Relaxed surfaces of Ba2Ca2P2O (I4/mmm)

Miller indices refer to the conventional cell with roughly a = 4.7 Å, c = 16.8 Å. A slab's termination, or an adsorbate's site, needn't be the most stable one. Unless it was free, the lattice is the bulk crystal's, which may come from another functional.

A (001) slab (4 Ba, 4 Ca, 2 O and 4 P atoms), relaxed in r2SCAN+rVV10:
14
Lattice="4.6294 0 0 0 4.6294 0 0 0 29.7685" pbc="T T F"
Ba 0 0 7.938
P 2.315 2.315 8.703
O 0 0 10.677
Ca 2.315 0 10.723
Ca 0 2.315 10.723
P 2.315 2.315 12.803
Ba 0 0 13.565
Ba 2.315 2.315 16.203
P 0 0 16.966
Ca 2.315 0 19.045
Ca 0 2.315 19.045
O 2.315 2.315 19.092
P 0 0 21.066
Ba 2.315 2.315 21.831
